Relaxed surfaces of Nd11Ni4In9 (Cmmm)

Miller indices refer to the conventional cell with roughly a = 14.8 Å, b = 22.3 Å, c = 3.8 Å. A slab's termination, or an adsorbate's site, needn't be the most stable one. Unless it was free, the lattice is the bulk crystal's, which may come from another functional.

A (110) slab (18 In, 22 Nd and 8 Ni atoms), relaxed in r2SCAN:
48
Lattice="3.7618 0 0 0 26.6623 0 0 0 27.8316" pbc="T T F"
Nd 0 26.397 7.849
Nd 0 8.162 8.742
In 1.881 10.828 8.811
Nd 0 21.454 8.801
In 1.881 24.07 8.795
Nd 0 3.091 9.757
In 1.881 5.737 9.753
Nd 0 16.371 9.84
In 1.881 19.012 9.775
In 1.881 0.095 10.414
In 1.881 13.369 10.353
Ni 1.881 8.541 10.725
Ni 1.881 21.908 10.741
Nd 0 10.791 11.619
Nd 0 24.115 11.623
In 1.881 4.049 12.288
In 1.881 17.388 12.328
Nd 0 6.926 12.388
Nd 0 20.237 12.389
Nd 0 1.095 12.864
Nd 0 14.408 12.86
Ni 1.881 12.364 13.348
Ni 1.881 25.706 13.282
In 1.881 9.222 13.916
In 1.881 22.553 13.916
Ni 1.881 6.08 14.483
Ni 1.881 19.401 14.55
Nd 0 4.036 14.972
Nd 0 17.349 14.968
Nd 0 11.518 15.443
Nd 0 24.87 15.443
In 1.881 1.056 15.504
In 1.881 14.396 15.543
Nd 0 7.654 16.213
Nd 0 20.992 16.208
Ni 1.881 9.903 17.107
Ni 1.881 23.198 17.09
In 1.881 18.349 17.418
In 1.881 5.075 17.479
Nd 0 2.074 17.991
In 1.881 12.708 18.078
Nd 0 15.354 18.075
In 1.881 26.095 18.056
In 1.881 7.617 19.02
In 1.881 21.037 19.037
Nd 0 23.653 19.031
Nd 0 10.283 19.09
Nd 0 18.71 19.983

A (110) slab (9 In, 11 Nd and 4 Ni atoms), relaxed in r2SCAN with the first 10 atoms held:
24
Lattice="3.7618 0 0 0 13.3311 0 0 0 26.8678" pbc="T T F"
Nd 0 10.756 11.617
In 1.881 4.058 12.284
Nd 0 6.913 12.374
Nd 0 1.087 12.891
Ni 1.881 12.357 13.278
In 1.881 9.222 13.916
Ni 1.881 6.087 14.554
Nd 0 4.026 14.941
In 1.881 1.055 15.548
Nd 0 11.532 15.457
Nd 0 13.077 7.867
Nd 0 8.139 8.756
In 1.881 10.744 8.794
In 1.881 5.718 9.749
Nd 0 3.077 9.758
In 1.881 0.089 10.441
Ni 1.881 8.551 10.719
Nd 0 7.665 16.215
Ni 1.881 9.907 17.125
In 1.881 5.078 17.461
Nd 0 2.091 18.013
In 1.881 12.757 18.086
In 1.881 7.622 19.022
Nd 0 10.309 19.085

A (010) slab (9 In, 11 Nd and 4 Ni atoms), relaxed in r2SCAN with the first 9 atoms held:
24
Lattice="3.7618 0 0 0 14.8024 0 0 0 25.1594" pbc="T T F"
Nd 0 7.401 10.87
Ni 1.881 5.13 11.393
Ni 1.881 9.672 11.393
In 1.881 2.236 12.107
In 1.881 12.566 12.107
Nd 0 0 13.647
Nd 0 4.638 13.647
In 1.881 7.401 13.647
Nd 0 10.165 13.647
In 1.881 1.563 8.046
In 1.881 13.239 8.046
In 1.881 5.941 8.496
In 1.881 8.862 8.496
Nd 0 3.683 9.829
Nd 0 11.119 9.829
Nd 0 0 10.163
In 1.881 2.229 15.278
In 1.881 12.574 15.278
Ni 1.881 5.119 15.857
Ni 1.881 9.683 15.857
Nd 0 7.401 16.368
Nd 0 0 17.083
Nd 0 3.82 17.356
Nd 0 10.983 17.356

A (100) slab (18 In, 22 Nd and 8 Ni atoms), relaxed in r2SCAN:
48
Lattice="3.7618 0 0 0 22.1758 0 0 0 33.2513" pbc="T T F"
In 1.881 1.462 7.976
In 1.881 20.713 7.976
Nd 0 3.755 9.287
Nd 0 18.42 9.287
Nd 0 0 10.372
Ni 1.881 2.346 10.758
Ni 1.881 19.829 10.758
In 1.881 5.133 11.487
In 1.881 17.043 11.487
Nd 0 11.088 12.847
Nd 0 7.359 12.85
Nd 0 14.816 12.85
Nd 0 2.746 13.044
Nd 0 19.43 13.044
In 1.881 0 13.14
In 1.881 5.196 14.514
In 1.881 16.98 14.514
In 1.881 9.519 14.94
In 1.881 12.657 14.94
Ni 1.881 2.229 15.292
Ni 1.881 19.947 15.292
Nd 0 0 15.893
Nd 0 7.368 16.511
Nd 0 14.808 16.511
Nd 0 3.72 16.74
Nd 0 18.456 16.74
Nd 0 11.088 17.359
Ni 1.881 8.859 17.96
Ni 1.881 13.317 17.96
In 1.881 1.569 18.312
In 1.881 20.607 18.312
In 1.881 5.892 18.738
In 1.881 16.284 18.738
In 1.881 11.088 20.111
Nd 0 8.342 20.207
Nd 0 13.834 20.207
Nd 0 0 20.405
Nd 0 3.729 20.401
Nd 0 18.447 20.401
In 1.881 5.955 21.765
In 1.881 16.221 21.765
Ni 1.881 8.741 22.493
Ni 1.881 13.434 22.493
Nd 0 11.088 22.879
Nd 0 7.332 23.964
Nd 0 14.843 23.964
In 1.881 9.626 25.276
In 1.881 12.55 25.276

A (230) slab (36 In, 44 Nd and 16 Ni atoms), relaxed in r2SCAN with the first 30 atoms held:
96
Lattice="3.7618 0 0 0 62.762 0 0 0 27.1484" pbc="T T F"
Ni 1.881 54.912 11.543
Nd 0 16.347 11.61
Nd 0 20.264 11.621
Nd 0 3.281 12.912
Nd 0 7.199 12.924
Ni 1.881 31.395 12.99
In 1.881 52.36 13.084
In 1.881 57.534 13.091
In 1.881 0.494 13.519
Nd 0 39.16 13.504
Nd 0 44.446 13.508
In 1.881 9.98 13.573
Nd 0 13.013 13.56
Ni 1.881 15.11 13.585
In 1.881 18.309 13.574
Ni 1.881 21.508 13.564
Nd 0 23.605 13.588
In 1.881 26.637 13.576
In 1.881 36.124 13.629
Nd 0 49.69 13.574
Nd 0 54.934 13.64
Nd 0 60.22 13.644
In 1.881 41.846 14.058
In 1.881 47.019 14.065
Ni 1.881 5.222 14.158
Nd 0 29.419 14.225
Nd 0 33.336 14.236
Nd 0 16.354 15.527
Nd 0 20.271 15.539
Ni 1.881 44.467 15.605
Nd 0 60.073 8.195
In 1.881 0.278 8.324
Ni 1.881 5.234 8.336
Nd 0 13.033 8.337
Nd 0 18.234 8.306
In 1.881 10.121 8.351
Nd 0 23.268 8.402
In 1.881 55.373 8.416
In 1.881 15.651 8.789
In 1.881 20.796 8.847
Ni 1.881 58.138 8.79
Nd 0 3.239 8.976
Nd 0 7.232 8.995
Ni 1.881 18.282 10.31
Nd 0 53.086 10.325
Nd 0 56.988 10.439
In 1.881 39.188 10.577
In 1.881 44.643 10.58
In 1.881 50.202 10.812
Ni 1.881 2.104 10.865
Ni 1.881 8.373 10.882
Nd 0 26.184 10.9
Nd 0 36.481 10.878
In 1.881 59.83 10.92
In 1.881 5.237 10.998
Nd 0 10.494 10.989
In 1.881 13.555 10.981
In 1.881 23.107 10.989
Nd 0 31.365 10.958
Nd 0 41.851 10.955
Nd 0 62.738 10.967
Nd 0 47.312 11.074
In 1.881 28.774 11.416
In 1.881 33.926 11.466
In 1.881 2.705 15.682
In 1.881 7.884 15.75
In 1.881 31.378 16.147
Nd 0 52.074 16.086
Nd 0 5.271 16.187
Nd 0 10.501 16.197
In 1.881 13.557 16.239
In 1.881 23.062 16.159
Nd 0 26.13 16.173
Nd 0 36.645 16.173
In 1.881 39.591 16.159
Nd 0 57.525 16.225
Nd 0 0.145 16.271
Ni 1.881 28.249 16.273
Ni 1.881 34.513 16.28
In 1.881 49.202 16.336
In 1.881 54.746 16.565
In 1.881 60.194 16.562
Nd 0 46.369 16.686
Nd 0 42.474 16.841
Ni 1.881 18.37 16.863
Nd 0 29.378 18.16
Nd 0 33.357 18.167
In 1.881 15.752 18.267
In 1.881 20.965 18.353
Ni 1.881 41.012 18.361
Nd 0 23.6 18.802
In 1.881 26.511 18.815
Ni 1.881 31.37 18.815
In 1.881 36.239 18.809
Nd 0 18.372 18.868
Nd 0 39.175 18.914
